Relaxed structures: I4/mmm BaO2(110) on P21/m Zn3Mo2O9(001)

6 cells of BaO2(110) on 2 of Zn3Mo2O9(001), with [001] along [010]; the film is strained by +4.1% and −4.0% in the plane and +0.5% along its normal. The learned potential PET-MAD placed the film on the substrate, for up to three pairs of terminations. DFT then relaxed up to 6 Å on each side of the interface, with the rest of the substrate held and the rest of the film rigid, and the same atoms of each slab alone.

The interface (42 Ba, 24 Mo, 192 O and 36 Zn atoms), relaxed in r2SCAN+rVV10:
294
Lattice="7.0909 0 0 0 15.4428 0 0 0 53.76" pbc="T T F"
O 5.316 3.381 7.073
O 1.771 4.559 7.149
O 5.316 11.102 7.073
O 1.771 12.281 7.149
Zn 3.543 3.959 7.229
Zn 7.089 3.959 7.231
Zn 3.543 11.681 7.229
Zn 7.089 11.681 7.231
O 5.312 0.161 8.199
O 5.312 7.882 8.199
Zn 5.316 2.074 8.503
O 0.332 2.291 8.502
O 3.212 2.291 8.504
Zn 5.316 9.796 8.503
O 0.332 10.012 8.502
O 3.212 10.012 8.504
O 3.875 5.458 8.715
O 6.758 5.463 8.709
O 3.875 13.179 8.715
O 6.758 13.184 8.709
Zn 1.77 5.648 8.751
Zn 1.77 13.369 8.751
O 1.772 7.57 8.906
O 1.772 15.291 8.906
Mo 5.315 6.405 9.142
Mo 5.315 14.127 9.142
Mo 1.772 1.564 9.244
Mo 1.772 9.286 9.244
O 5.317 2.199 10.47
O 5.317 9.92 10.47
O 1.774 5.049 10.631
O 1.774 12.77 10.631
O 5.317 6.798 10.852
O 5.317 14.52 10.852
O 1.771 1.802 10.978
O 1.771 9.523 10.978
Mo 5.318 2.426 12.204
Mo 5.318 10.147 12.204
Mo 1.773 5.428 12.341
Mo 1.773 13.149 12.341
O 5.318 4.16 12.498
O 5.318 11.881 12.498
Zn 5.318 6.088 12.672
Zn 5.318 13.809 12.672
O 0.34 6.386 12.781
O 3.205 6.386 12.781
O 0.34 14.108 12.781
O 3.205 14.108 12.781
O 3.886 1.674 12.947
O 6.75 1.674 12.947
Zn 1.773 1.994 12.907
O 3.886 9.396 12.947
O 6.75 9.396 12.947
Zn 1.773 9.715 12.907
O 1.773 3.917 13.25
O 1.773 11.638 13.25
Zn 0 0.067 14.428
Zn 3.545 0.067 14.428
O 5.318 7.024 14.382
Zn 0 7.788 14.428
Zn 3.545 7.788 14.428
O 5.318 14.746 14.382
O 1.773 0.83 14.474
O 1.773 8.552 14.474
O 5.318 3.938 15.606
O 5.318 11.659 15.606
Zn 5.318 5.861 15.949
O 0.341 6.18 15.909
O 3.205 6.18 15.909
Zn 5.318 13.582 15.949
O 0.341 13.901 15.909
O 3.205 13.901 15.909
O 3.886 1.468 16.074
O 6.751 1.468 16.074
O 3.886 9.19 16.074
O 6.751 9.19 16.074
Zn 1.773 1.767 16.184
Zn 1.773 9.488 16.184
O 1.773 3.695 16.358
O 1.773 11.416 16.358
Mo 5.318 2.427 16.515
Mo 5.318 10.148 16.515
Mo 1.773 5.428 16.652
Mo 1.773 13.15 16.652
O 5.318 5.999 17.885
O 5.318 13.72 17.885
O 1.773 1.165 18.042
O 1.773 8.886 18.042
O 5.318 2.796 18.233
O 5.318 10.517 18.233
O 1.773 5.683 18.389
O 1.773 13.404 18.389
Mo 5.318 6.253 19.623
Mo 5.318 13.975 19.623
Mo 1.773 1.534 19.76
Mo 1.773 9.255 19.76
O 5.318 0.266 19.917
O 5.318 7.987 19.917
Zn 5.318 2.194 20.09
Zn 5.318 9.915 20.09
O 0.34 2.492 20.2
O 3.205 2.492 20.2
O 0.34 10.214 20.2
O 3.205 10.214 20.2
Zn 1.773 5.821 20.325
Zn 1.773 13.543 20.325
O 3.886 5.502 20.365
O 6.75 5.502 20.365
O 3.886 13.223 20.365
O 6.75 13.223 20.365
O 1.773 0.023 20.668
O 1.773 7.744 20.668
O 5.318 3.13 21.8
Zn 0 3.894 21.846
Zn 3.545 3.894 21.846
O 5.318 10.852 21.8
Zn 0 11.615 21.846
Zn 3.545 11.615 21.846
O 1.773 4.658 21.893
O 1.773 12.379 21.893
O 5.318 0.044 23.025
O 5.318 7.765 23.025
O 0.395 9.957 23.228
O 0.31 2.296 23.343
O 3.269 9.976 23.273
Zn 5.282 1.965 23.383
O 3.156 2.31 23.411
Zn 5.368 9.691 23.355
O 6.727 13.017 23.43
O 3.899 5.276 23.487
O 3.884 13.032 23.548
O 6.758 5.305 23.564
O 1.839 7.474 23.609
Zn 1.771 13.337 23.572
Zn 1.779 5.534 23.653
O 1.736 15.25 23.792
Mo 5.306 6.264 23.924
Mo 1.827 9.19 23.943
Mo 5.334 13.981 23.952
Mo 1.716 1.534 24.118
O 5.247 2.086 25.319
O 5.532 9.832 25.285
O 1.651 12.598 25.358
O 1.839 5.169 25.573
O 5.222 6.748 25.615
O 1.847 9.379 25.684
O 5.448 14.291 25.679
O 1.612 1.74 25.858
Mo 5.533 10.036 27.026
Mo 1.846 13.098 27.032
Mo 5.167 2.35 27.056
Mo 1.726 5.383 27.312
Zn 5.334 5.974 27.343
O 3.204 14.18 27.262
O 5.277 4.084 27.396
O 5.407 11.747 27.368
Zn 2.008 9.796 27.523
O 0.22 6.3 27.626
Zn 5.248 13.74 27.593
O 4.024 9.363 27.704
O 0.362 13.844 27.661
Zn 1.553 1.644 27.827
O 3.681 1.679 27.752
O 3.289 6.134 27.836
O 7.068 9.436 27.774
O 6.521 1.573 27.872
O 1.551 3.762 27.976
O 2.205 11.643 28.014
O 1.604 0.852 29.63
O 5.159 13.777 29.57
Ba 4.328 0.846 30.31
O 3.88 13.671 30.335
O 1.284 5.925 30.437
Ba 0.443 8.464 30.449
Ba 4.189 11.009 30.357
Ba 0.798 13.575 30.376
O 0.409 0.759 30.509
Ba 0.538 3.407 30.497
Ba 4.009 5.91 30.54
O 4.842 8.451 30.537
O 4.934 3.383 30.614
O 6.901 5.91 30.618
O 3.361 8.541 30.595
O 6.959 11.133 30.603
O 3.449 3.299 30.674
O 1.345 10.961 30.654
O 7.011 13.686 33.037
O 3.466 0.727 33.057
O 4.957 0.744 33.08
O 3.428 11.128 33.133
O 4.916 11.095 33.111
O 1.409 13.666 33.097
Ba 0.675 0.783 33.213
O 1.368 3.342 33.157
Ba 4.19 3.338 33.193
O 6.972 3.314 33.226
Ba 0.608 5.929 33.188
O 3.393 5.917 33.21
O 4.883 5.937 33.193
O 1.337 8.483 33.174
Ba 4.134 8.517 33.172
O 6.939 8.497 33.186
Ba 0.621 11.058 33.175
Ba 4.215 13.639 33.177
O 1.376 0.794 35.882
Ba 4.178 0.777 35.877
O 6.979 0.76 35.876
O 3.433 3.334 35.876
Ba 0.633 3.35 35.877
O 4.922 3.368 35.882
O 1.376 5.942 35.882
Ba 4.178 5.924 35.877
O 6.979 5.908 35.876
Ba 0.633 8.498 35.877
O 3.433 8.482 35.876
O 4.922 8.515 35.882
O 1.376 11.089 35.882
Ba 4.178 11.072 35.877
O 6.979 11.056 35.876
Ba 0.633 13.646 35.877
O 3.433 13.629 35.876
O 4.922 13.663 35.882
Ba 0.633 0.777 38.572
O 3.433 0.76 38.57
O 4.922 0.794 38.577
O 6.979 3.334 38.57
O 1.376 3.368 38.577
Ba 4.178 3.35 38.572
Ba 0.633 5.924 38.572
O 3.433 5.908 38.57
O 4.922 5.942 38.577
O 1.376 8.515 38.577
Ba 4.178 8.498 38.572
O 6.979 8.482 38.57
Ba 0.633 11.072 38.572
O 3.433 11.056 38.57
O 4.922 11.089 38.577
Ba 4.178 13.646 38.572
O 6.979 13.629 38.57
O 1.376 13.663 38.577
O 1.376 0.794 41.271
Ba 4.178 0.777 41.266
O 6.979 0.76 41.264
O 3.433 3.334 41.264
Ba 0.633 3.35 41.266
O 4.922 3.368 41.271
O 1.376 5.942 41.271
Ba 4.178 5.924 41.266
O 6.979 5.908 41.264
Ba 0.633 8.498 41.266
O 3.433 8.482 41.264
O 4.922 8.515 41.271
O 1.376 11.089 41.271
Ba 4.178 11.072 41.266
O 6.979 11.056 41.264
Ba 0.633 13.646 41.266
O 3.433 13.629 41.264
O 4.922 13.663 41.271
Ba 0.629 0.774 43.969
O 3.429 0.776 44.011
O 4.921 0.778 44.02
Ba 4.175 3.348 43.969
O 1.376 3.352 44.02
O 6.975 3.35 44.011
Ba 0.629 5.922 43.969
O 3.429 5.924 44.011
O 4.921 5.926 44.02
O 1.376 8.5 44.02
Ba 4.175 8.496 43.969
O 6.975 8.498 44.011
Ba 0.629 11.07 43.969
O 3.429 11.072 44.011
O 4.921 11.073 44.02
O 1.376 13.647 44.02
Ba 4.175 13.643 43.969
O 6.975 13.646 44.011
O 1.375 0.775 46.617
Ba 4.171 0.773 46.649
O 6.976 0.775 46.608
Ba 0.626 3.347 46.649
O 3.431 3.349 46.608
O 4.92 3.349 46.617
O 1.375 5.923 46.617
Ba 4.171 5.921 46.649
O 6.976 5.923 46.608
Ba 0.626 8.495 46.649
O 3.431 8.496 46.608
O 4.92 8.496 46.617
O 1.375 11.07 46.617
Ba 4.171 11.068 46.649
O 6.976 11.07 46.608
Ba 0.626 13.642 46.649
O 3.431 13.644 46.608
O 4.92 13.644 46.617

The strained slab of I4/mmm BaO2(110) alone (42 Ba and 84 O atoms), relaxed in r2SCAN+rVV10:
126
Lattice="7.0909 0 0 0 15.4428 0 0 0 30.24" pbc="T T F"
O 1.384 0.783 7.076
Ba 4.175 0.783 7.061
O 6.98 0.783 7.088
Ba 0.629 3.357 7.061
O 3.435 3.357 7.088
O 4.93 3.357 7.075
O 1.384 5.93 7.076
Ba 4.175 5.93 7.061
O 6.98 5.931 7.088
Ba 0.63 8.504 7.061
O 3.435 8.505 7.087
O 4.93 8.504 7.077
O 1.384 11.078 7.077
Ba 4.177 11.078 7.061
O 6.98 11.078 7.087
Ba 0.63 13.652 7.061
O 3.435 13.652 7.088
O 4.93 13.652 7.076
Ba 0.642 0.783 9.719
O 3.439 0.782 9.705
O 4.929 0.785 9.698
O 1.383 3.358 9.698
Ba 4.188 3.357 9.719
O 6.984 3.357 9.705
Ba 0.641 5.931 9.719
O 3.439 5.93 9.704
O 4.929 5.932 9.699
O 1.384 8.505 9.698
Ba 4.187 8.505 9.719
O 6.984 8.504 9.705
Ba 0.643 11.079 9.719
O 3.439 11.078 9.705
O 4.929 11.079 9.698
O 1.383 13.653 9.698
Ba 4.189 13.652 9.719
O 6.984 13.652 9.705
O 1.382 0.801 12.43
Ba 4.185 0.784 12.425
O 6.985 0.768 12.424
O 3.44 3.341 12.424
Ba 0.639 3.358 12.425
O 4.928 3.375 12.43
O 1.382 5.949 12.43
Ba 4.185 5.932 12.425
O 6.985 5.915 12.424
Ba 0.639 8.505 12.425
O 3.44 8.489 12.424
O 4.928 8.523 12.43
O 1.382 11.097 12.43
Ba 4.185 11.079 12.425
O 6.985 11.063 12.424
O 3.44 13.637 12.424
Ba 0.639 13.653 12.425
O 4.928 13.67 12.43
Ba 0.639 0.784 15.12
O 3.44 0.768 15.118
O 4.928 0.801 15.125
O 6.985 3.341 15.118
O 1.382 3.375 15.125
Ba 4.185 3.358 15.12
Ba 0.639 5.932 15.12
O 3.44 5.915 15.118
O 4.928 5.949 15.125
O 1.382 8.523 15.125
Ba 4.185 8.505 15.12
O 6.985 8.489 15.118
Ba 0.639 11.079 15.12
O 3.44 11.063 15.118
O 4.928 11.097 15.125
O 6.985 13.637 15.118
O 1.382 13.67 15.125
Ba 4.185 13.653 15.12
O 1.382 0.801 17.819
Ba 4.185 0.784 17.814
O 6.985 0.768 17.812
O 3.44 3.341 17.812
Ba 0.639 3.358 17.814
O 4.928 3.375 17.819
O 1.382 5.949 17.819
Ba 4.185 5.932 17.814
O 6.985 5.915 17.812
Ba 0.639 8.505 17.814
O 3.44 8.489 17.812
O 4.928 8.523 17.819
O 1.382 11.097 17.819
Ba 4.185 11.079 17.814
O 6.985 11.063 17.812
O 3.44 13.637 17.812
Ba 0.639 13.653 17.814
O 4.928 13.67 17.819
Ba 0.635 0.782 20.517
Ba 4.181 3.356 20.517
Ba 0.635 5.929 20.517
Ba 4.181 8.503 20.517
Ba 0.635 11.077 20.517
Ba 4.181 13.651 20.517
O 3.436 0.784 20.56
O 4.927 0.785 20.568
O 1.382 3.359 20.568
O 6.981 3.358 20.56
O 3.436 5.931 20.56
O 4.927 5.933 20.568
O 1.382 8.507 20.568
O 6.981 8.505 20.56
O 3.436 11.079 20.56
O 4.927 11.081 20.568
O 1.382 13.655 20.568
O 6.981 13.653 20.56
O 1.381 0.782 23.165
Ba 4.178 0.78 23.197
O 6.983 0.782 23.156
Ba 0.632 3.354 23.197
O 3.437 3.356 23.156
O 4.926 3.356 23.165
O 1.381 5.93 23.165
Ba 4.178 5.928 23.197
O 6.983 5.93 23.156
Ba 0.632 8.502 23.197
O 3.437 8.504 23.156
O 4.926 8.504 23.165
O 1.381 11.077 23.165
Ba 4.178 11.076 23.197
O 6.983 11.077 23.156
Ba 0.632 13.649 23.197
O 3.437 13.651 23.156
O 4.926 13.651 23.165

The interface (42 Ba, 24 Mo, 192 O and 36 Zn atoms), relaxed in r2SCAN+rVV10:
294
Lattice="7.0909 0 0 0 15.4428 0 0 0 53.76" pbc="T T F"
O 5.319 0.203 7.144
O 5.319 7.924 7.144
O 0.253 2.396 7.497
O 3.292 2.394 7.49
O 3.792 5.528 7.495
O 6.844 5.529 7.498
O 0.253 10.117 7.497
O 3.292 10.116 7.49
O 3.792 13.249 7.495
O 6.844 13.25 7.498
Zn 5.316 2.044 7.676
O 1.771 7.71 7.724
Zn 5.316 9.766 7.676
O 1.771 15.431 7.724
Zn 1.771 5.798 7.837
Zn 1.771 13.52 7.837
Mo 5.317 6.35 7.939
Mo 5.317 14.071 7.939
Mo 1.773 1.704 8.132
Mo 1.773 9.425 8.132
O 5.31 2.271 9.568
O 1.778 5.024 9.595
O 5.31 9.992 9.568
O 1.778 12.745 9.595
O 5.315 6.626 9.68
O 5.315 14.347 9.68
O 1.776 1.819 9.891
O 1.776 9.54 9.891
Mo 5.319 2.496 11.297
Mo 1.774 5.426 11.307
Mo 5.319 10.218 11.297
Mo 1.774 13.148 11.307
O 5.325 4.222 11.595
Zn 5.318 6.159 11.575
O 5.325 11.943 11.595
Zn 5.318 13.88 11.575
O 0.344 6.393 11.72
O 3.205 6.393 11.722
O 0.344 14.114 11.72
O 3.205 14.114 11.722
Zn 1.773 1.985 11.839
Zn 1.773 9.707 11.839
O 3.878 1.727 11.993
O 6.761 1.722 11.984
O 3.878 9.448 11.993
O 6.761 9.443 11.984
O 1.773 3.917 12.207
O 1.773 11.638 12.207
O 5.318 7.024 13.339
O 5.318 14.746 13.339
Zn 0 0.067 13.385
Zn 3.545 0.067 13.385
O 1.773 0.83 13.432
Zn 0 7.788 13.385
Zn 3.545 7.788 13.385
O 1.773 8.552 13.432
O 5.318 3.938 14.564
O 5.318 11.659 14.564
Zn 5.318 5.861 14.906
O 0.341 6.18 14.867
O 3.205 6.18 14.867
Zn 5.318 13.582 14.906
O 0.341 13.901 14.867
O 3.205 13.901 14.867
O 3.886 1.468 15.032
O 6.751 1.468 15.032
O 3.886 9.19 15.032
O 6.751 9.19 15.032
Zn 1.773 1.767 15.142
Zn 1.773 9.488 15.142
O 1.773 3.695 15.315
O 1.773 11.416 15.315
Mo 5.318 2.427 15.472
Mo 5.318 10.148 15.472
Mo 1.773 5.428 15.609
Mo 1.773 13.15 15.609
O 5.318 5.999 16.843
O 5.318 13.72 16.843
O 1.773 1.165 16.999
O 1.773 8.886 16.999
O 5.318 2.796 17.19
O 5.318 10.517 17.19
O 1.773 5.683 17.347
O 1.773 13.404 17.347
Mo 5.318 6.253 18.58
Mo 5.318 13.975 18.58
Mo 1.773 1.534 18.717
Mo 1.773 9.255 18.717
O 5.318 0.266 18.874
O 5.318 7.987 18.874
Zn 5.318 2.194 19.048
Zn 5.318 9.915 19.048
O 0.34 2.492 19.157
O 3.205 2.492 19.157
O 0.34 10.214 19.157
O 3.205 10.214 19.157
O 3.886 5.502 19.323
O 6.75 5.502 19.323
Zn 1.773 5.821 19.283
O 3.886 13.223 19.323
O 6.75 13.223 19.323
Zn 1.773 13.543 19.283
O 1.773 0.023 19.626
O 1.773 7.744 19.626
O 5.318 3.13 20.758
Zn 0 3.894 20.804
Zn 3.545 3.894 20.804
O 5.318 10.852 20.758
Zn 0 11.615 20.804
Zn 3.545 11.615 20.804
O 1.773 4.658 20.85
O 1.773 12.379 20.85
O 5.318 0.044 21.982
O 5.318 7.765 21.982
Zn 5.318 1.967 22.325
O 0.341 2.286 22.285
O 3.205 2.286 22.285
Zn 5.318 9.688 22.325
O 0.341 10.008 22.285
O 3.205 10.008 22.285
O 3.886 5.296 22.45
O 6.751 5.296 22.45
O 3.886 13.017 22.45
O 6.751 13.017 22.45
Zn 1.773 5.594 22.56
Zn 1.773 13.316 22.56
O 1.773 7.522 22.734
O 1.773 15.243 22.734
Mo 5.318 6.254 22.891
Mo 5.318 13.976 22.891
Mo 1.773 1.534 23.027
Mo 1.773 9.256 23.027
O 5.441 10.092 24.238
O 5.192 2.087 24.261
O 1.668 12.486 24.341
O 1.877 4.822 24.397
O 5.295 6.713 24.582
O 5.339 14.348 24.601
O 1.748 1.79 24.763
O 1.781 9.493 24.76
Mo 5.301 2.545 25.95
Mo 5.346 10.218 25.986
Mo 1.737 12.902 26.05
O 5.705 4.248 26.059
Mo 1.804 5.238 26.105
O 3.006 14.079 26.313
Zn 5.585 6.155 26.414
O 0.565 6.453 26.351
O 4.998 11.872 26.479
Zn 5.041 13.837 26.453
O 4.056 9.185 26.581
O 0.186 13.598 26.619
O 6.593 1.65 26.732
Zn 1.528 1.899 26.687
O 3.359 5.923 26.666
Zn 2.025 9.568 26.663
O 6.849 9.702 26.814
O 3.789 2.199 26.858
O 2.07 11.486 27.047
O 1.482 3.835 27.152
O 1.658 0.549 28.024
Zn 0.016 14.989 28.035
O 5.149 14.973 27.977
Zn 3.588 0.608 28.099
O 5.528 7.105 28.051
Zn 3.577 7.298 28.123
O 1.949 8.35 28.114
Zn 0.014 8.211 28.151
O 0.14 14.198 29.94
O 3.684 1.293 30.043
O 3.486 6.494 30.013
Ba 2.772 3.866 30.111
O 7.02 8.966 30.061
Ba 6.396 11.607 30.175
Ba 6.485 1.349 30.409
Ba 2.932 14.128 30.384
O 0.077 3.865 30.527
Ba 6.313 6.337 30.492
Ba 2.793 9.136 30.506
O 3.624 11.62 30.522
O 5.677 3.807 30.565
O 2.109 6.414 30.578
O 5.63 9.07 30.588
O 2.135 11.666 30.61
O 2.343 1.339 30.688
O 5.929 14.139 30.658
O 3.591 3.897 32.797
O 0.066 11.582 32.814
O 0.149 1.287 33.072
O 5.751 1.278 33.112
Ba 6.508 3.863 33.145
Ba 2.898 6.421 33.136
O 0.089 6.471 33.134
Ba 6.451 9.044 33.138
O 2.206 14.192 33.106
O 3.696 14.192 33.054
Ba 3.003 1.338 33.179
O 2.167 3.874 33.243
O 5.69 6.447 33.168
O 2.149 9.028 33.174
O 3.639 8.998 33.151
Ba 2.979 11.614 33.151
O 5.724 11.601 33.228
Ba 6.542 14.144 33.184
O 2.204 1.288 35.851
O 3.692 1.322 35.857
Ba 6.495 1.304 35.852
O 0.147 3.895 35.857
Ba 2.949 3.878 35.852
O 5.75 3.862 35.851
O 2.204 6.435 35.851
O 3.692 6.469 35.857
Ba 6.495 6.452 35.852
O 0.147 9.043 35.857
Ba 2.949 9.026 35.852
O 5.75 9.009 35.851
O 2.204 11.583 35.851
O 3.692 11.617 35.857
Ba 6.495 11.599 35.852
O 0.147 14.191 35.857
Ba 2.949 14.173 35.852
O 5.75 14.157 35.851
Ba 2.949 1.304 38.546
O 5.75 1.288 38.545
O 2.204 3.862 38.545
Ba 6.495 3.878 38.546
O 5.75 6.435 38.545
Ba 2.949 6.452 38.546
O 2.204 9.009 38.545
Ba 6.495 9.026 38.546
Ba 2.949 11.599 38.546
O 5.75 11.583 38.545
O 2.204 14.157 38.545
Ba 6.495 14.173 38.546
O 0.147 1.322 38.551
O 3.692 3.895 38.551
O 0.147 6.469 38.551
O 3.692 9.043 38.551
O 0.147 11.617 38.551
O 3.692 14.191 38.551
O 2.204 1.288 41.239
O 3.692 1.322 41.245
Ba 6.495 1.304 41.24
O 0.147 3.895 41.245
Ba 2.949 3.878 41.24
O 5.75 3.862 41.239
O 2.204 6.435 41.239
O 3.692 6.469 41.245
Ba 6.495 6.452 41.24
O 0.147 9.043 41.245
Ba 2.949 9.026 41.24
O 5.75 9.009 41.239
O 2.204 11.583 41.239
O 3.692 11.617 41.245
Ba 6.495 11.599 41.24
O 0.147 14.191 41.245
Ba 2.949 14.173 41.24
O 5.75 14.157 41.239
Ba 2.946 1.302 43.944
Ba 6.491 3.876 43.944
Ba 2.946 6.45 43.944
Ba 6.491 9.023 43.944
Ba 2.946 11.597 43.944
Ba 6.491 14.171 43.944
O 0.147 1.306 43.994
O 5.746 1.304 43.986
O 2.2 3.878 43.986
O 3.692 3.88 43.994
O 0.147 6.453 43.994
O 5.746 6.452 43.986
O 2.2 9.025 43.986
O 3.692 9.027 43.994
O 0.147 11.601 43.994
O 5.746 11.599 43.986
O 2.2 14.173 43.986
O 3.692 14.175 43.994
O 2.202 1.302 46.583
O 3.691 1.302 46.592
Ba 6.488 1.301 46.624
O 0.145 3.876 46.592
Ba 2.942 3.874 46.624
O 5.747 3.876 46.583
O 2.202 6.45 46.583
O 3.691 6.45 46.592
Ba 6.488 6.448 46.624
O 0.145 9.024 46.592
Ba 2.942 9.022 46.624
O 5.747 9.024 46.583
O 2.202 11.598 46.583
O 3.691 11.598 46.592
Ba 6.488 11.596 46.624
O 0.145 14.171 46.592
Ba 2.942 14.17 46.624
O 5.747 14.171 46.583
